Relaxed point defects in MgZn4O5 (P3m1)

Each is one defect in a periodic cell, named by the atoms that it adds and removes. Nearby atoms may have rearranged, and its site needn't be the most stable one. Unless it was free, the lattice is the bulk crystal's, which may come from another functional.

O in place of one Zn atom (Mg18O91Zn71, charge -2), loosely relaxed in r2SCAN:
180
Lattice="9.7352 0 0 4.8676 8.4309 0 0 0 25.9006" pbc="T T T"
Mg 3.251 0.008 0.008
Mg 6.492 0.007 0.004
Mg 4.873 2.821 0.001
Mg 3.25 5.627 0.002
Mg 6.492 5.626 0.007
Mg 9.739 5.628 0.007
Mg 9.737 0.03 0.084
Mg 8.136 2.804 0.083
Mg 11.342 2.806 0.086
O 3.264 1.878 0.535
O 6.482 1.875 0.537
O 4.87 4.692 0.545
O 8.117 4.702 0.534
O 11.364 4.706 0.536
O 6.505 7.496 0.531
O 9.74 7.501 0.533
O 12.972 7.494 0.536
O 9.74 1.881 0.668
Zn 3.266 1.89 2.536
Zn 6.47 1.879 2.539
Zn 4.862 4.694 2.547
Zn 8.109 4.704 2.536
Zn 11.364 4.712 2.538
Zn 6.497 7.495 2.531
Zn 9.734 7.502 2.528
Zn 12.962 7.487 2.536
Zn 9.733 1.886 2.831
O 3.251 0.012 3.115
O 6.48 0.004 3.135
O 1.703 2.868 3.109
O 8.03 2.864 3.115
O 6.487 5.629 3.136
O 9.735 5.639 3.127
O 4.862 8.347 3.112
O 4.87 2.83 3.161
O 12.984 5.628 3.162
Mg 3.248 0.033 5.092
Mg 6.489 0.016 5.12
Mg 9.73 0.005 5.141
O 9.741 1.884 5.141
Mg 1.63 2.825 5.142
Mg 6.49 5.627 5.117
Mg 9.738 5.624 5.11
Mg 4.873 2.834 5.155
Mg 8.11 2.82 5.156
Mg 12.98 5.634 5.154
O 8.115 4.714 5.643
O 6.516 7.505 5.64
O 9.724 7.504 5.641
O 3.262 1.884 5.665
O 6.478 1.876 5.66
O 4.873 4.71 5.687
O 11.355 4.709 5.66
O 12.966 7.504 5.673
Zn 8.15 4.653 7.638
Zn 6.654 7.451 7.59
Zn 9.696 7.482 7.629
Zn 3.213 1.907 7.666
Zn 6.519 1.865 7.665
Zn 11.316 4.635 7.661
Zn 4.861 4.726 7.702
Zn 12.873 7.534 7.654
O 3.272 0.03 8.305
O 6.365 0.002 8.289
O 9.137 0.671 8.342
O 4.863 2.832 8.258
O 1.712 2.865 8.301
O 7.951 2.915 8.291
O 6.536 5.6 8.263
O 9.729 5.645 8.277
O 12.923 5.631 8.254
O 5.01 7.728 8.497
Zn 6.506 0.025 10.241
Zn 4.898 2.833 10.22
Zn 8.187 2.788 10.153
Zn 11.347 2.815 10.188
Zn 9.742 5.627 10.248
Zn 6.517 5.66 10.226
Zn 12.983 5.65 10.219
Zn 3.245 0.027 10.28
Zn 9.719 0.07 10.332
O 3.272 1.903 10.907
O 6.51 1.891 10.902
O 4.88 4.718 10.887
O 8.123 4.696 10.904
O 11.368 4.708 10.907
O 9.741 7.506 10.903
O 12.961 7.504 10.943
O 9.764 1.926 10.984
O 6.513 7.517 10.959
Zn 6.496 1.894 12.845
Zn 4.871 4.701 12.847
Zn 8.114 4.691 12.845
Zn 11.361 4.696 12.85
Zn 3.252 1.898 12.851
Zn 9.741 1.907 12.912
Zn 6.496 7.504 12.899
Zn 9.735 7.506 12.853
Zn 12.973 7.502 12.889
O 3.257 0.025 13.536
O 6.483 0.021 13.533
O 9.733 0.015 13.541
O 1.644 2.834 13.547
O 4.876 2.832 13.53
O 8.106 2.831 13.545
O 3.251 5.626 13.538
O 6.493 5.625 13.54
O 9.738 5.634 13.53
Zn 0.012 0.014 15.496
Zn 3.263 0.018 15.491
Zn 6.499 0.018 15.489
Zn 1.647 2.829 15.498
Zn 4.885 2.829 15.489
Zn 8.121 2.827 15.495
Zn 3.26 5.632 15.494
Zn 6.503 5.632 15.496
Zn 9.749 5.635 15.488
O 3.264 1.888 16.15
O 6.501 1.887 16.149
O 9.75 1.89 16.141
O 8.126 4.699 16.149
O 11.369 4.701 16.15
O 6.505 7.51 16.145
O 9.747 7.506 16.148
O 12.989 7.509 16.144
O 4.88 4.698 16.154
Zn 3.25 1.882 18.116
Zn 6.49 1.883 18.115
Zn 9.738 1.882 18.108
Zn 4.869 4.692 18.121
Zn 8.116 4.696 18.115
Zn 11.358 4.696 18.116
Zn 6.493 7.501 18.112
Zn 9.737 7.502 18.116
Zn 12.98 7.501 18.112
O 6.493 0.01 18.749
O 9.738 0.01 18.742
O 8.117 2.82 18.744
O 11.36 2.819 18.744
O 3.247 0.009 18.75
O 4.871 2.819 18.756
O 6.494 5.631 18.752
O 9.738 5.63 18.756
O 12.981 5.63 18.751
Zn 0.008 0.008 20.72
Zn 3.25 0.007 20.73
Zn 6.502 0.009 20.728
Zn 1.627 2.815 20.722
Zn 4.874 2.816 20.735
Zn 8.123 2.817 20.721
Zn 3.25 5.627 20.73
Zn 6.501 5.629 20.731
Zn 9.742 5.626 20.735
O 3.247 1.881 21.339
O 6.501 1.883 21.337
O 9.742 1.879 21.347
O 4.875 4.692 21.332
O 8.119 4.686 21.341
O 11.364 4.685 21.34
O 6.493 7.502 21.34
O 9.744 7.502 21.333
O 12.991 7.502 21.338
Zn 3.235 1.883 23.329
Zn 6.503 1.882 23.325
Zn 9.737 1.875 23.338
Zn 4.87 4.689 23.315
Zn 8.116 4.674 23.33
Zn 11.359 4.673 23.329
Zn 6.482 7.505 23.33
Zn 9.736 7.497 23.318
Zn 12.992 7.504 23.327
O 3.248 0.005 23.926
O 6.493 0.004 23.924
O 4.871 2.816 23.922
O 3.248 5.624 23.923
O 6.493 5.624 23.925
O 9.739 5.624 23.925
O 9.736 0.01 23.975
O 8.12 2.809 23.973
O 11.354 2.81 23.975

O in place of one Zn atom (Mg18O91Zn71, charge -1, atomic moments summing to 0.9 μB), loosely relaxed in r2SCAN:
180
Lattice="9.7352 0 0 4.8676 8.4309 0 0 0 25.9006" pbc="T T T"
Mg 3.242 0.01 0.002
Mg 6.484 0.007 0.002
Mg 6.485 5.637 -0.002
Mg 12.983 5.635 0.002
Mg 9.73 0.038 0.059
Mg 8.126 2.814 0.077
Mg 11.34 2.813 0.073
O 3.257 1.879 0.541
O 6.475 1.877 0.539
O 8.111 4.715 0.539
O 11.356 4.713 0.536
O 6.491 7.506 0.549
O 9.73 7.504 0.549
O 12.972 7.505 0.547
O 4.869 4.695 0.551
O 9.735 1.886 0.669
Zn 3.259 1.873 2.528
Zn 6.462 1.867 2.525
Zn 4.867 4.691 2.538
Zn 8.103 4.721 2.525
Zn 11.358 4.718 2.522
Zn 6.467 7.511 2.536
Zn 9.72 7.496 2.532
Zn 12.975 7.505 2.536
Zn 9.732 1.893 2.783
O 1.702 2.871 3.109
O 8.022 2.869 3.1
O 12.984 5.632 3.148
O 11.34 8.429 3.147
O 3.237 0.002 3.153
O 4.864 2.823 3.163
O 6.481 5.641 3.161
O 9.732 5.634 3.159
O 4.852 8.371 3.178
Mg 3.218 0.02 5.122
Mg 6.471 0.009 5.115
O 9.729 1.949 5.14
Mg 4.869 2.816 5.137
Mg 11.378 2.85 5.116
Mg 8.078 2.857 5.102
Mg 6.464 5.649 5.129
Mg 9.728 5.627 5.134
Mg 12.98 5.624 5.114
Mg 9.692 0.061 5.216
O 3.251 1.883 5.679
O 6.486 1.873 5.678
O 4.861 4.692 5.699
O 8.087 4.729 5.69
O 11.359 4.722 5.693
O 6.468 7.517 5.717
O 9.711 7.51 5.691
O 12.94 7.48 5.693
O 9.497 0.973 7.518
Zn 12.831 7.394 7.636
Zn 3.213 1.889 7.66
Zn 6.547 1.853 7.656
Zn 4.857 4.639 7.685
Zn 8.144 4.647 7.666
Zn 11.324 4.629 7.673
Zn 6.59 7.434 7.659
Zn 9.72 7.499 7.667
O 3.247 0.004 8.319
O 4.897 2.77 8.281
O 8.02 2.864 8.33
O 3.251 5.594 8.319
O 6.488 5.606 8.306
O 9.733 5.642 8.308
O 4.83 8.226 8.349
O 11.334 8.419 8.324
O 1.786 2.895 8.375
Zn 4.877 2.784 10.246
Zn 8.158 2.797 10.231
Zn 3.267 0.019 10.296
Zn 6.499 0.009 10.298
Zn 1.631 2.816 10.253
Zn 3.242 5.589 10.287
Zn 6.505 5.589 10.286
Zn 9.746 5.618 10.286
Zn 0.02 0.036 10.381
O 6.513 1.875 10.925
O 4.876 4.663 10.91
O 8.129 4.677 10.928
O 6.503 7.484 10.899
O 9.746 7.494 10.927
O 13.001 7.488 10.902
O 3.263 1.87 10.951
O 9.755 1.882 10.955
O 11.355 4.697 10.956
Zn 3.252 1.874 12.909
Zn 6.495 1.873 12.888
Zn 9.744 1.886 12.922
Zn 4.875 4.674 12.881
Zn 8.123 4.677 12.893
Zn 11.361 4.683 12.912
Zn 6.501 7.486 12.882
Zn 9.741 7.489 12.899
Zn 12.985 7.488 12.882
O 1.634 2.812 13.55
O 4.879 2.81 13.536
O 8.115 2.809 13.538
O 3.26 5.621 13.525
O 6.496 5.617 13.52
O 9.737 5.621 13.541
O 4.877 8.426 13.517
O 8.116 8.424 13.528
O 11.369 8.426 13.523
Zn 0.016 0.009 15.495
Zn 3.261 0.009 15.501
Zn 6.506 0.009 15.497
Zn 1.643 2.823 15.519
Zn 4.887 2.822 15.505
Zn 8.126 2.821 15.507
Zn 3.264 5.632 15.498
Zn 6.505 5.63 15.495
Zn 9.749 5.631 15.51
O 3.264 1.88 16.136
O 6.505 1.879 16.135
O 9.75 1.88 16.131
O 4.883 4.695 16.135
O 8.123 4.694 16.135
O 11.375 4.699 16.136
O 6.503 7.503 16.13
O 9.75 7.505 16.136
O 12.996 7.505 16.13
Zn 3.25 1.884 18.114
Zn 6.493 1.883 18.113
Zn 9.738 1.883 18.109
Zn 4.871 4.696 18.116
Zn 8.115 4.698 18.114
Zn 11.36 4.698 18.115
Zn 6.492 7.504 18.11
Zn 9.738 7.507 18.116
Zn 12.982 7.505 18.11
O 3.246 0.011 18.732
O 6.495 0.011 18.734
O 9.738 0.011 18.729
O 4.872 2.821 18.736
O 8.118 2.822 18.729
O 11.36 2.821 18.729
O 6.494 5.633 18.734
O 9.738 5.632 18.736
O 12.983 5.633 18.732
Zn 0.01 0.009 20.711
Zn 3.251 0.01 20.716
Zn 6.505 0.011 20.718
Zn 1.63 2.818 20.711
Zn 4.877 2.818 20.722
Zn 8.125 2.82 20.711
Zn 3.251 5.63 20.717
Zn 6.504 5.631 20.719
Zn 9.744 5.628 20.722
O 3.25 1.883 21.331
O 6.504 1.885 21.331
O 9.744 1.881 21.333
O 4.876 4.695 21.322
O 8.121 4.689 21.334
O 11.366 4.688 21.332
O 6.496 7.505 21.332
O 9.744 7.505 21.32
O 12.993 7.503 21.331
Zn 3.233 1.889 23.322
Zn 6.501 1.888 23.323
Zn 9.733 1.888 23.321
Zn 4.866 4.696 23.308
Zn 8.109 4.68 23.324
Zn 11.359 4.68 23.324
Zn 6.479 7.514 23.321
Zn 9.733 7.504 23.307
Zn 12.987 7.512 23.321
O 3.245 0.01 23.927
O 6.487 0.009 23.926
O 4.867 2.823 23.919
O 6.488 5.635 23.924
O 9.734 5.631 23.919
O 12.982 5.633 23.926
O 9.733 0.022 23.965
O 8.119 2.817 23.975
O 11.351 2.816 23.972
Mg 4.866 2.825 25.893
Mg 9.733 5.635 25.892

Mg in place of one O atom (Mg19O89Zn72, charge +2), loosely relaxed in r2SCAN:
180
Lattice="9.7352 0 0 4.8676 8.4309 0 0 0 25.9006" pbc="T T T"
Mg 4.859 2.814 0.038
Mg 6.484 5.627 0.036
Mg 9.743 5.628 0.028
Mg 12.977 5.624 0.022
Mg 8.117 8.43 0.013
Mg 11.356 8.423 0.029
O 3.234 1.874 0.534
O 6.495 1.876 0.525
O 9.739 1.874 0.511
O 4.864 4.689 0.549
O 8.115 4.683 0.525
O 11.36 4.676 0.537
O 6.486 7.506 0.531
O 12.991 7.5 0.536
O 9.733 7.498 0.554
Zn 3.23 1.87 2.53
Zn 6.489 1.873 2.526
Zn 9.734 1.872 2.509
Zn 4.858 4.686 2.54
Zn 8.11 4.681 2.525
Zn 11.353 4.677 2.531
Zn 6.483 7.502 2.528
Zn 9.727 7.495 2.542
Zn 12.982 7.497 2.53
O 3.238 0.001 3.147
O 6.488 0.002 3.137
O 9.732 0.006 3.143
O 4.861 2.806 3.132
O 8.112 2.809 3.132
O 11.349 2.808 3.144
O 6.488 5.623 3.132
O 9.731 5.618 3.139
O 12.971 5.624 3.143
Mg 3.239 0.004 5.122
Mg 6.485 0.004 5.115
Mg 9.729 0.006 5.12
Mg 4.862 2.812 5.11
Mg 8.108 2.814 5.111
Mg 11.351 2.814 5.121
Mg 6.486 5.625 5.11
Mg 9.73 5.623 5.117
Mg 12.974 5.625 5.119
O 3.242 1.88 5.679
O 6.485 1.879 5.675
O 9.728 1.88 5.681
O 4.866 4.687 5.674
O 8.107 4.688 5.676
O 11.353 4.689 5.681
O 6.484 7.497 5.679
O 9.731 7.498 5.678
O 12.975 7.499 5.679
Zn 6.478 1.876 7.648
Zn 4.862 4.684 7.647
Zn 8.102 4.687 7.648
Zn 3.238 1.879 7.651
Zn 9.721 1.878 7.654
Zn 11.347 4.69 7.654
Zn 6.478 7.494 7.651
Zn 9.725 7.497 7.652
Zn 12.966 7.496 7.653
O 3.233 0.004 8.273
O 6.478 0.006 8.278
O 9.723 0.002 8.269
O 4.861 2.815 8.286
O 8.097 2.816 8.274
O 11.349 2.815 8.268
O 6.481 5.622 8.284
O 9.722 5.625 8.278
O 12.976 5.621 8.274
Zn 3.225 0.015 10.238
Zn 6.466 0.019 10.243
Zn 9.714 0.007 10.232
Zn 8.078 2.832 10.236
Zn 11.347 2.831 10.231
Zn 6.472 5.633 10.249
Zn 9.71 5.636 10.243
Zn 12.974 5.629 10.239
Zn 4.852 2.823 10.25
O 9.712 1.891 10.838
O 3.226 1.887 10.89
O 6.47 1.887 10.911
O 4.854 4.693 10.914
O 8.091 4.698 10.906
O 11.34 4.704 10.878
O 6.47 7.508 10.888
O 9.713 7.509 10.891
O 12.957 7.504 10.879
Zn 3.22 1.894 12.845
Zn 9.685 1.901 12.776
Zn 11.335 4.727 12.833
Zn 6.458 7.504 12.842
Zn 9.719 7.501 12.845
Zn 12.931 7.49 12.834
Zn 6.459 1.896 12.874
Zn 4.85 4.688 12.875
Zn 8.077 4.697 12.867
O 9.696 0.024 13.448
O 11.318 2.834 13.446
O 3.22 0.014 13.498
O 6.462 0.016 13.52
O 8.094 2.823 13.529
O 9.707 5.636 13.518
O 12.961 5.632 13.518
O 6.464 5.655 13.549
O 4.826 2.814 13.559
Zn 9.569 0.226 15.355
Zn 11.085 2.841 15.354
Zn 8.148 8.41 15.415
Zn 6.461 0.026 15.474
Zn 8.215 2.749 15.494
Zn 4.804 2.821 15.508
Zn 9.702 5.636 15.472
Zn 12.954 5.642 15.472
Zn 6.448 5.664 15.493
O 6.483 1.912 16.126
O 8.075 4.674 16.116
O 11.325 4.658 16.086
O 9.718 7.505 16.144
O 12.985 7.541 16.089
O 3.066 1.85 16.227
O 4.838 4.703 16.153
O 6.419 7.669 16.232
Mg 1.445 1.039 17.246
Zn 11.366 4.634 18.047
Zn 13.021 7.507 18.049
Zn 6.538 1.86 18.082
Zn 8.148 4.648 18.069
Zn 4.852 4.689 18.114
Zn 9.765 7.474 18.11
Zn 3.52 1.935 18.222
Zn 6.561 7.213 18.213
O 0.131 0.052 18.638
O 1.645 2.664 18.639
O 3.187 0.026 18.653
O 9.757 5.588 18.707
O 12.965 5.627 18.701
O 11.393 8.426 18.711
O 5 2.865 18.829
O 6.509 5.47 18.827
O 7.988 2.886 18.894
Zn 9.583 1.961 19.032
Zn 3.253 5.623 20.696
Zn 9.751 5.625 20.699
Zn 8.145 8.418 20.699
Zn 11.368 8.427 20.703
Zn 1.729 2.84 20.791
Zn 4.908 2.833 20.825
Zn 6.495 5.581 20.823
Zn 4.899 8.328 20.79
Zn 7.973 2.896 20.952
O 9.736 1.877 21.155
O 3.282 1.846 21.305
O 11.369 4.686 21.298
O 6.536 7.482 21.304
O 9.75 7.491 21.292
O 12.988 7.491 21.299
O 6.465 1.821 21.405
O 4.848 4.7 21.369
O 8.151 4.741 21.401
Zn 3.26 1.857 23.333
Zn 9.736 1.872 23.289
Zn 11.356 4.702 23.321
Zn 6.512 7.486 23.332
Zn 9.741 7.49 23.307
Zn 12.964 7.484 23.323
Zn 6.461 1.849 23.407
Zn 4.854 4.69 23.375
Zn 8.118 4.719 23.403
O 0.003 0.006 23.861
O 4.852 2.815 23.945
O 8.123 2.805 23.881
O 11.352 2.806 23.861
O 6.478 5.63 23.943
O 9.753 5.633 23.938
O 12.968 5.627 23.931
O 8.124 8.424 23.916
O 11.356 8.407 23.939
Mg 0 0.002 25.879
Mg 8.117 2.81 25.897
Mg 11.357 2.812 25.88

Mg in place of one O atom (Mg19O89Zn72, charge +4), loosely relaxed in r2SCAN:
180
Lattice="9.7352 0 0 4.8676 8.4309 0 0 0 25.9006" pbc="T T T"
Mg 9.736 5.638 0.018
Mg 3.257 0.001 0.067
Mg 6.481 0 0.069
Mg 4.869 2.818 0.077
Mg 3.249 5.625 0.058
Mg 6.488 5.627 0.057
Mg 4.869 8.422 0.061
O 9.738 1.897 0.43
O 3.231 1.885 0.507
O 6.507 1.885 0.508
O 4.87 4.694 0.538
O 8.121 4.683 0.486
O 11.352 4.682 0.485
O 6.495 7.5 0.533
O 12.979 7.499 0.533
O 9.736 7.49 0.552
Zn 3.231 1.871 2.51
Zn 6.495 1.873 2.51
Zn 9.732 1.887 2.469
Zn 4.863 4.688 2.535
Zn 8.115 4.679 2.495
Zn 11.347 4.677 2.494
Zn 6.487 7.494 2.536
Zn 9.729 7.484 2.543
Zn 12.972 7.493 2.536
O 3.241 0.004 3.11
O 6.486 0.006 3.108
O 9.731 0.02 3.084
O 4.864 2.804 3.087
O 8.119 2.809 3.089
O 11.346 2.808 3.091
O 6.497 5.616 3.101
O 9.732 5.607 3.106
O 12.966 5.616 3.1
Mg 9.733 0.002 5.067
Mg 4.864 2.802 5.069
Mg 8.113 2.805 5.071
Mg 11.352 2.805 5.072
Mg 6.492 5.612 5.081
Mg 9.733 5.609 5.087
Mg 12.974 5.613 5.078
Mg 8.109 8.429 5.087
Mg 11.356 8.429 5.085
O 3.242 1.874 5.639
O 6.489 1.874 5.638
O 9.733 1.869 5.641
O 4.865 4.677 5.629
O 8.11 4.674 5.642
O 11.358 4.675 5.642
O 6.483 7.489 5.633
O 9.733 7.488 5.632
O 12.983 7.49 5.633
Zn 3.234 1.867 7.603
Zn 6.481 1.867 7.602
Zn 9.725 1.859 7.603
Zn 4.857 4.668 7.592
Zn 8.101 4.664 7.605
Zn 11.354 4.665 7.605
Zn 6.472 7.479 7.597
Zn 9.726 7.48 7.595
Zn 12.979 7.48 7.597
O 3.243 5.607 8.249
O 6.477 5.606 8.245
O 9.728 5.608 8.239
O 8.101 8.417 8.229
O 11.353 8.417 8.229
O 4.859 2.803 8.257
O 8.106 2.794 8.257
O 11.347 2.795 8.257
O 4.859 8.418 8.26
Zn 1.619 2.784 10.208
Zn 4.872 2.817 10.21
Zn 8.12 2.782 10.208
Zn 3.258 5.598 10.199
Zn 6.482 5.595 10.194
Zn 9.737 5.613 10.189
Zn 4.869 8.405 10.212
Zn 8.115 8.412 10.175
Zn 11.36 8.411 10.175
O 9.736 1.845 10.897
O 3.253 1.853 10.858
O 6.486 1.851 10.86
O 4.869 4.678 10.93
O 8.112 4.667 10.852
O 11.361 4.668 10.852
O 6.498 7.469 10.874
O 9.736 7.486 10.868
O 12.974 7.471 10.878
Zn 3.278 1.817 12.78
Zn 6.454 1.817 12.781
Zn 9.735 1.817 12.828
Zn 8.111 4.689 12.77
Zn 11.357 4.689 12.771
Zn 6.527 7.441 12.799
Zn 12.941 7.443 12.804
Zn 9.734 7.501 12.803
Zn 4.866 4.672 12.876
O 1.627 2.787 13.462
O 4.868 2.782 13.545
O 8.11 2.786 13.462
O 9.735 5.609 13.453
O 4.869 8.383 13.508
O 8.108 8.408 13.522
O 11.362 8.408 13.525
O 6.515 5.586 13.59
O 12.957 5.587 13.591
Zn 2.037 3.003 15.268
Zn 7.706 2.999 15.27
Zn 9.742 5.753 15.346
Zn 4.871 7.964 15.337
Zn 4.87 2.786 15.495
Zn 6.555 5.583 15.549
Zn 8.118 8.42 15.466
Zn 11.359 8.421 15.469
Zn 12.921 5.585 15.55
O 3.25 1.85 16.153
O 6.491 1.851 16.158
O 8.25 4.609 16.197
O 11.227 4.611 16.192
O 4.87 4.676 16.154
O 6.511 7.465 16.185
O 9.738 7.51 16.153
O 12.966 7.468 16.185
Mg 9.743 3.826 17.293
Zn 3.217 1.892 18.135
Zn 6.524 1.89 18.139
Zn 4.867 4.684 18.124
Zn 9.74 7.484 18.118
Zn 6.479 7.578 18.159
Zn 12.997 7.574 18.161
O 8.261 2.885 18.442
O 11.214 2.882 18.444
Zn 7.89 4.771 18.642
O 3.261 0.02 18.746
O 4.871 2.819 18.74
Zn 11.58 4.762 18.669
O 9.738 5.51 18.674
O 6.483 0.019 18.751
O 3.385 5.737 18.872
O 6.35 5.741 18.868
O 4.871 8.385 18.894
Zn 9.735 1.826 19.137
Zn 3.266 0.014 20.739
Zn 6.493 0.013 20.744
Zn 4.881 2.825 20.734
Zn 9.738 5.679 20.779
Zn 3.337 5.688 20.9
Zn 6.411 5.688 20.896
Zn 4.875 8.285 20.945
O 9.739 1.878 21.202
Zn 1.691 2.841 21.241
Zn 8.054 2.846 21.235
O 8.103 4.737 21.258
O 11.377 4.734 21.251
O 9.743 7.512 21.322
O 3.29 1.868 21.351
O 6.461 1.863 21.36
O 4.875 4.652 21.422
O 6.553 7.533 21.44
O 12.934 7.53 21.446
Zn 9.735 7.519 23.337
Zn 3.32 1.839 23.4
Zn 6.419 1.835 23.409
Zn 4.871 4.673 23.434
Zn 8.105 4.768 23.381
Zn 11.366 4.769 23.381
Zn 9.735 1.837 23.498
Zn 6.524 7.506 23.454
Zn 12.948 7.499 23.457
O 1.635 2.833 23.775
O 8.102 2.834 23.779
O 3.252 5.622 23.95
O 6.486 5.628 23.948
O 9.736 5.644 23.9
O 4.869 8.419 23.937
O 3.271 0.001 23.971
O 4.869 2.82 23.984
O 11.336 8.428 23.974
Mg 1.638 2.826 25.867
Mg 8.1 2.826 25.869

Mg in place of one O atom (Mg19O89Zn72, charge +1, atomic moments summing to 0.6 μB), relaxed in r2SCAN:
180
Lattice="9.7352 0 0 4.8676 8.4309 0 0 0 25.9006" pbc="T T T"
Mg 4.862 2.813 0.032
Mg 6.487 5.625 0.029
Mg 9.744 5.627 0.023
Mg 12.979 5.623 0.018
Mg 8.118 8.429 0.01
Mg 11.358 8.423 0.023
O 6.496 1.875 0.545
O 9.74 1.874 0.535
O 8.116 4.682 0.543
O 6.488 7.504 0.549
O 3.237 1.873 0.551
O 4.866 4.688 0.561
O 11.361 4.676 0.553
O 9.735 7.497 0.567
O 12.991 7.499 0.552
Zn 3.231 1.87 2.535
Zn 6.488 1.873 2.533
Zn 9.733 1.872 2.522
Zn 4.858 4.685 2.542
Zn 8.108 4.681 2.531
Zn 11.352 4.677 2.535
Zn 6.483 7.5 2.534
Zn 9.728 7.495 2.543
Zn 12.981 7.497 2.534
O 4.862 2.808 3.147
O 8.111 2.81 3.148
O 6.488 5.623 3.147
O 3.239 0.001 3.158
O 6.488 0.001 3.151
O 9.732 0.004 3.157
O 11.35 2.809 3.158
O 9.73 5.618 3.151
O 12.972 5.623 3.154
Mg 3.238 0.004 5.128
Mg 6.483 0.005 5.123
Mg 9.728 0.005 5.127
Mg 4.861 2.814 5.12
Mg 8.106 2.815 5.121
Mg 11.351 2.815 5.128
Mg 6.484 5.625 5.12
Mg 9.728 5.624 5.123
Mg 12.974 5.625 5.125
O 3.241 1.88 5.684
O 6.483 1.88 5.685
O 9.727 1.88 5.682
O 4.863 4.688 5.686
O 8.105 4.69 5.685
O 11.351 4.691 5.683
O 6.484 7.497 5.685
O 9.73 7.499 5.684
O 12.972 7.499 5.683
Zn 3.236 1.881 7.658
Zn 6.47 1.879 7.659
Zn 9.716 1.88 7.655
Zn 4.856 4.687 7.661
Zn 8.095 4.692 7.659
Zn 11.343 4.696 7.657
Zn 6.475 7.493 7.658
Zn 9.721 7.498 7.66
Zn 12.959 7.496 7.657
O 3.229 0.006 8.278
O 6.474 0.008 8.287
O 9.719 0.003 8.265
O 4.855 2.818 8.299
O 8.093 2.819 8.278
O 11.345 2.819 8.262
O 6.475 5.624 8.299
O 9.718 5.626 8.287
O 12.97 5.624 8.285
Zn 9.708 0.009 10.237
Zn 11.34 2.833 10.234
Zn 3.218 0.018 10.253
Zn 6.462 0.02 10.265
Zn 4.846 2.827 10.275
Zn 8.075 2.835 10.251
Zn 6.466 5.634 10.276
Zn 9.705 5.637 10.265
Zn 12.97 5.629 10.262
O 9.709 1.891 10.828
O 3.217 1.89 10.883
O 6.467 1.89 10.912
O 4.849 4.695 10.925
O 8.087 4.698 10.913
O 11.336 4.701 10.878
O 6.463 7.513 10.883
O 9.707 7.511 10.887
O 12.954 7.506 10.878
Zn 3.212 1.895 12.848
Zn 9.681 1.903 12.775
Zn 11.333 4.723 12.847
Zn 6.453 7.51 12.848
Zn 12.932 7.492 12.846
Zn 6.453 1.899 12.888
Zn 4.847 4.693 12.9
Zn 8.071 4.703 12.889
Zn 9.714 7.503 12.852
O 9.692 0.03 13.436
O 11.312 2.832 13.436
O 3.216 0.018 13.482
O 6.459 0.016 13.502
O 4.818 2.814 13.543
O 8.09 2.824 13.509
O 9.707 5.639 13.505
O 12.953 5.635 13.51
O 6.46 5.663 13.54
Zn 9.579 0.259 15.357
Zn 11.055 2.82 15.358
Zn 8.147 8.407 15.413
Zn 6.468 0.021 15.469
Zn 8.243 2.738 15.488
Zn 4.802 2.816 15.501
Zn 9.706 5.631 15.474
Zn 12.948 5.645 15.478
Zn 6.453 5.674 15.498
O 6.494 1.912 16.086
O 11.324 4.644 16.076
O 4.837 4.7 16.118
O 8.079 4.662 16.088
O 9.724 7.502 16.115
O 12.997 7.549 16.077
O 3.061 1.85 16.2
O 6.42 7.67 16.211
Mg 1.467 1.026 17.255
Zn 6.547 1.853 18.049
Zn 8.157 4.651 18.048
Zn 11.37 4.633 18.053
Zn 4.857 4.693 18.083
Zn 9.765 7.475 18.09
Zn 13.03 7.508 18.055
Zn 3.529 1.944 18.207
Zn 6.568 7.204 18.204
O 3.189 0.032 18.633
O 0.143 0.052 18.625
O 1.654 2.661 18.626
O 9.761 5.591 18.699
O 12.973 5.625 18.692
O 11.395 8.426 18.698
O 5.019 2.869 18.798
O 6.516 5.456 18.81
O 7.996 2.882 18.859
Zn 9.592 1.96 19.031
Zn 3.252 5.622 20.686
Zn 9.752 5.621 20.691
Zn 8.143 8.417 20.681
Zn 11.371 8.425 20.69
Zn 1.732 2.84 20.777
Zn 4.906 2.83 20.789
Zn 6.494 5.582 20.798
Zn 4.9 8.324 20.774
Zn 7.971 2.896 20.909
O 9.736 1.875 21.163
O 3.284 1.845 21.309
O 11.37 4.684 21.307
O 6.537 7.48 21.311
O 9.75 7.49 21.289
O 12.988 7.488 21.308
O 6.465 1.824 21.396
O 4.85 4.694 21.359
O 8.147 4.737 21.396
Zn 3.263 1.855 23.323
Zn 9.739 1.871 23.27
Zn 4.858 4.687 23.349
Zn 11.36 4.699 23.315
Zn 6.515 7.487 23.324
Zn 9.743 7.489 23.288
Zn 12.969 7.484 23.315
Zn 6.467 1.848 23.386
Zn 8.123 4.714 23.385
O 0.007 0.008 23.881
O 1.62 2.802 23.88
O 8.126 2.802 23.897
O 9.755 5.633 23.948
O 12.975 5.624 23.941
O 8.129 8.422 23.929
O 11.358 8.407 23.948
O 4.858 2.814 23.953
O 6.482 5.626 23.95
Mg 0.002 0.003 25.881
Mg 1.623 2.81 25.88
Mg 8.118 2.808 25.895
